Relaxed structures from a DFT study of the step O-H* + SiPh(OMe)3 → O-SiPh(OMe)2* + MeOH on amorphous SiO2 with 4.1 OH per nm²

They can include metastable forms, forms that only their symmetry keeps from distorting, and reference structures, such as a clean host or a free molecule. Many lattices were held, and may come from another functional. Learned potentials proposed many of the starting structures, and made any amorphous part.

A slab (8 C, 22 H, 62 O and 30 Si atoms), relaxed in r2SCAN+rVV10 with the first 34 atoms held:
122
Lattice="12.0481 0 0 -0.1842 12.0409 0 0 0 24" pbc="T T F"
H 6.495 8.504 4.75
H 5.891 4.253 4.939
H 1.397 2.37 4.971
H 11.44 11.547 4.986
O 0.269 11.591 5.368
O 0.771 2.226 5.683
O 8.161 3.645 5.842
H 10.633 4.226 5.962
Si 6.606 3.958 6.186
Si 6.571 8.685 6.199
Si 0.771 0.764 6.404
O 7.192 10.182 6.493
H 2.94 4.14 6.634
Si 9.444 3.98 6.777
O 7.549 7.546 6.842
O 5.076 8.57 6.836
O 5.941 2.668 6.897
O 2.237 0.405 6.96
O 6.488 5.182 7.231
O 9.145 0.083 7.454
O 11.695 0.874 7.534
O 9.067 5.368 7.56
O 3.884 10.753 7.625
O 9.703 2.679 7.701
Si 7.654 6.183 7.718
Si 7.948 10.878 7.75
Si 3.326 0.06 8.097
Si 10.2 1.178 8.051
Si 4.285 9.267 8.062
O 8.806 9.659 8.397
O 2.968 8.441 8.585
O 6.863 11.426 8.851
O 5.329 9.28 9.312
O 2.308 11.819 9.435
Si 3.013 4.291 8.076
O 3.006 5.887 8.204
O 4.471 1.165 8.411
Si 5.363 2.517 8.42
O 4.383 3.75 8.741
O 1.803 3.571 8.884
O 7.318 6.418 9.287
Si 2.846 7.018 9.315
O 6.52 2.625 9.568
O 10.344 1.092 9.652
O 1.394 6.793 10.005
Si 9.195 9.475 9.968
O 11.724 3.278 10.286
O 4.128 7.025 10.324
O 10.679 9.998 10.259
Si 1.293 3.308 10.403
O 9.034 3.188 10.511
O 8.996 7.961 10.468
Si 7.105 11.491 10.456
Si 10.444 2.368 10.657
Si 7.649 7.085 10.715
Si 4.953 8.399 10.658
O 7.957 0.863 10.795
Si 7.607 2.437 10.762
Si 2.007 0.282 10.891
O 8.175 10.361 10.855
O 1.945 1.916 10.967
O 0.332 11.783 11.124
O 6.398 7.992 11.246
O 1.697 4.579 11.355
Si 1.178 6.122 11.473
O 5.859 11.317 11.473
O 3.96 9.259 11.593
Si 11.421 10.579 11.573
O 7.935 6.049 11.921
O 2.764 11.63 12.023
O 10.705 1.845 12.15
O 11.712 6.132 12.075
O 0.215 9.316 12.129
O 7.141 2.77 12.28
O 1.96 7.187 12.431
O 10.369 11.231 12.643
Si 3.368 10.277 12.705
Si 1.174 8.451 13.112
Si 5.954 11.277 13.125
Si 10.325 0.706 13.237
H 3.999 2.538 13.172
H 8.033 10.464 13.32
H 5.493 4.497 13.387
Si 8.255 6.457 13.474
O 9.728 7.159 13.499
O 8.761 0.945 13.575
Si 7.399 1.85 13.629
Si 11.221 6.576 13.574
O 2.286 9.492 13.635
O 7.135 10.265 13.615
O 6.232 0.733 13.687
C 3.67 3.415 13.721
O 4.575 10.674 13.686
C 4.512 4.515 13.852
H 7.057 8.343 13.878
O 7.139 7.407 14.126
H 1.743 2.585 14.161
O 0.168 7.731 14.174
C 2.4 3.444 14.286
O 8.352 5.106 14.382
O 11.283 0.847 14.52
H 9.261 4.884 14.639
O 11.217 5.275 14.553
C 4.102 5.631 14.575
H 4.771 6.478 14.684
H 7.529 3.694 14.838
H 11.352 1.733 14.927
O 7.314 2.747 14.946
C 1.959 4.57 14.999
C 2.836 5.655 15.148
Si 0.246 4.659 15.646
H 2.519 6.528 15.711
O 11.654 3.171 15.954
H 10.714 6.949 16.925
H 1.118 2.136 16.963
O 0.239 5.588 16.976
C 0.079 2.443 17.106
H 11.5 1.559 17.214
C 11.093 6.126 17.54
H 10.312 5.363 17.634
H 0.002 3.061 18.003
H 11.333 6.509 18.532

A slab (8 C, 22 H, 62 O and 30 Si atoms), relaxed in rev-vdW-DF2 with the first 34 atoms held:
122
Lattice="12.0481 0 0 -0.1842 12.0409 0 0 0 24" pbc="T T F"
H 6.495 8.504 4.75
H 5.891 4.253 4.939
H 1.397 2.37 4.971
H 11.44 11.547 4.986
O 0.269 11.591 5.368
O 0.771 2.226 5.683
O 8.161 3.645 5.842
H 10.633 4.226 5.962
Si 6.606 3.958 6.186
Si 6.571 8.685 6.199
Si 0.771 0.764 6.404
O 7.192 10.182 6.493
H 2.94 4.14 6.634
Si 9.444 3.98 6.777
O 7.549 7.546 6.842
O 5.076 8.57 6.836
O 5.941 2.668 6.897
O 2.237 0.405 6.96
O 6.488 5.182 7.231
O 9.145 0.083 7.454
O 11.695 0.874 7.534
O 9.067 5.368 7.56
O 3.884 10.753 7.625
O 9.703 2.679 7.701
Si 7.654 6.183 7.718
Si 7.948 10.878 7.75
Si 3.326 0.06 8.097
Si 10.2 1.178 8.051
Si 4.285 9.267 8.062
O 8.806 9.659 8.397
O 2.968 8.441 8.585
O 6.863 11.426 8.851
O 5.329 9.28 9.312
O 2.308 11.819 9.435
Si 2.996 4.286 8.078
O 2.935 5.893 8.198
O 4.476 1.168 8.432
Si 5.365 2.533 8.436
O 4.385 3.781 8.763
O 1.79 3.529 8.879
O 7.311 6.4 9.304
Si 2.82 7.019 9.333
O 6.524 2.647 9.592
O 10.345 1.092 9.668
Si 9.209 9.463 9.975
O 1.362 6.828 10.051
O 11.724 3.301 10.313
O 4.129 6.995 10.329
O 10.703 9.996 10.266
Si 1.303 3.304 10.423
O 9.026 7.934 10.48
Si 7.106 11.486 10.471
O 9.033 3.213 10.552
Si 10.445 2.373 10.687
Si 7.66 7.066 10.741
Si 4.952 8.386 10.668
O 7.961 0.866 10.833
Si 7.6 2.451 10.806
Si 2.032 0.275 10.916
O 8.183 10.348 10.877
O 1.97 1.917 11.008
O 0.35 11.775 11.176
O 6.405 7.992 11.272
O 1.733 4.583 11.371
Si 1.178 6.121 11.522
O 5.856 11.302 11.504
O 3.938 9.234 11.611
Si 11.424 10.565 11.614
O 7.938 6.032 11.969
O 11.708 6.101 12.148
O 2.81 11.639 12.057
O 10.727 1.85 12.19
O 0.2 9.28 12.179
O 7.117 2.786 12.331
O 1.978 7.171 12.501
Si 3.384 10.264 12.747
O 10.358 11.219 12.689
H 3.954 2.547 13.166
Si 1.177 8.44 13.184
Si 5.982 11.258 13.169
Si 10.336 0.712 13.292
H 8.092 10.456 13.341
H 5.455 4.518 13.371
Si 8.24 6.462 13.537
O 8.765 0.965 13.637
O 9.723 7.173 13.571
O 6.221 0.724 13.745
Si 7.384 1.863 13.694
C 3.636 3.419 13.745
Si 11.218 6.56 13.658
O 2.283 9.508 13.7
O 7.189 10.254 13.656
O 4.609 10.618 13.741
C 4.483 4.523 13.873
H 7.065 8.376 13.94
H 1.711 2.573 14.215
O 7.109 7.421 14.178
C 2.376 3.436 14.343
O 0.178 7.717 14.27
O 8.343 5.107 14.464
O 11.307 0.84 14.581
C 4.09 5.629 14.632
H 9.269 4.9 14.722
O 11.19 5.252 14.652
H 4.765 6.483 14.737
H 7.519 3.712 14.919
H 11.361 1.728 15.017
O 7.274 2.759 15.024
C 1.952 4.553 15.091
C 2.835 5.64 15.242
Si 0.238 4.642 15.759
H 2.529 6.508 15.834
O 11.636 3.143 16.082
H 10.741 7.005 17.024
H 1.102 2.1 17.11
O 0.234 5.589 17.092
C 0.058 2.427 17.251
H 11.464 1.546 17.378
C 11.102 6.174 17.654
H 10.292 5.431 17.767
H -0.008 3.065 18.146
H 11.363 6.569 18.646

A slab (8 C, 22 H, 62 O and 30 Si atoms), relaxed in PBEsol with the first 34 atoms held:
122
Lattice="12.0481 0 0 -0.1842 12.0409 0 0 0 24" pbc="T T F"
H 6.495 8.504 4.75
H 5.891 4.253 4.939
H 1.397 2.37 4.971
H 11.44 11.547 4.986
O 0.269 11.591 5.368
O 0.771 2.226 5.683
O 8.161 3.645 5.842
H 10.633 4.226 5.962
Si 6.606 3.958 6.186
Si 6.571 8.685 6.199
Si 0.771 0.764 6.404
O 7.192 10.182 6.493
H 2.94 4.14 6.634
Si 9.444 3.98 6.777
O 7.549 7.546 6.842
O 5.076 8.57 6.836
O 5.941 2.668 6.897
O 2.237 0.405 6.96
O 6.488 5.182 7.231
O 9.145 0.083 7.454
O 11.695 0.874 7.534
O 9.067 5.368 7.56
O 3.884 10.753 7.625
O 9.703 2.679 7.701
Si 7.654 6.183 7.718
Si 7.948 10.878 7.75
Si 3.326 0.06 8.097
Si 10.2 1.178 8.051
Si 4.285 9.267 8.062
O 8.806 9.659 8.397
O 2.968 8.441 8.585
O 6.863 11.426 8.851
O 5.329 9.28 9.312
O 2.308 11.819 9.435
Si 3.003 4.292 8.089
O 2.96 5.898 8.203
O 4.473 1.17 8.413
Si 5.363 2.529 8.427
O 4.39 3.776 8.76
O 1.799 3.565 8.911
O 7.319 6.402 9.3
Si 2.835 7.02 9.34
O 6.526 2.628 9.573
O 10.362 1.091 9.661
Si 9.202 9.472 9.976
O 1.39 6.801 10.073
O 11.73 3.301 10.326
O 4.135 7.006 10.339
O 10.693 9.995 10.289
Si 1.306 3.306 10.444
O 9.041 3.206 10.524
O 9.025 7.942 10.464
Si 7.109 11.486 10.468
Si 10.449 2.369 10.676
Si 7.663 7.08 10.729
Si 4.957 8.394 10.665
O 7.985 0.859 10.801
Si 7.613 2.437 10.772
Si 2.024 0.273 10.911
O 8.173 10.343 10.881
O 1.962 1.911 11.005
O 0.347 11.768 11.164
O 6.409 7.997 11.26
O 1.736 4.563 11.422
Si 1.204 6.11 11.548
O 5.863 11.332 11.506
O 3.964 9.244 11.621
Si 11.427 10.565 11.624
O 7.951 6.061 11.961
O 2.797 11.631 12.044
O 10.715 1.845 12.178
O 11.739 6.094 12.179
O 0.212 9.283 12.182
O 7.124 2.775 12.286
O 2 7.166 12.521
Si 3.387 10.273 12.739
O 10.383 11.224 12.712
Si 1.191 8.441 13.181
Si 5.969 11.291 13.167
Si 10.332 0.719 13.286
H 8.068 10.513 13.388
Si 8.258 6.507 13.516
O 9.747 7.198 13.546
O 8.75 0.943 13.605
Si 7.393 1.872 13.649
Si 11.235 6.582 13.669
O 2.297 9.508 13.692
O 7.161 10.276 13.664
O 4.594 10.663 13.738
O 6.216 0.752 13.754
H 7.095 8.434 13.924
O 7.153 7.478 14.169
O 0.192 7.734 14.274
O 8.363 5.156 14.452
O 11.268 0.889 14.59
H 9.305 4.975 14.688
O 11.158 5.29 14.68
H 7.607 3.766 14.783
O 7.313 2.824 14.941
H 4.528 3.11 14.887
H 11.315 1.791 15.004
H 2.057 2.901 15.059
C 3.93 3.948 15.261
C 2.546 3.833 15.368
H 5.646 5.229 15.548
C 4.559 5.132 15.64
C 1.777 4.897 15.87
Si -0.048 4.741 16.008
O 11.506 3.154 16.085
C 3.81 6.197 16.139
C 2.428 6.079 16.262
H 4.31 7.126 16.433
H 1.844 6.912 16.669
H 9.672 6.486 16.958
H 11.419 1.413 17.183
C 11.791 2.442 17.303
O 11.517 5.566 17.331
H 0.83 2.413 17.497
H 9.576 4.86 17.716
C 10.158 5.801 17.678
H 11.284 2.917 18.16
H 10.136 6.27 18.674
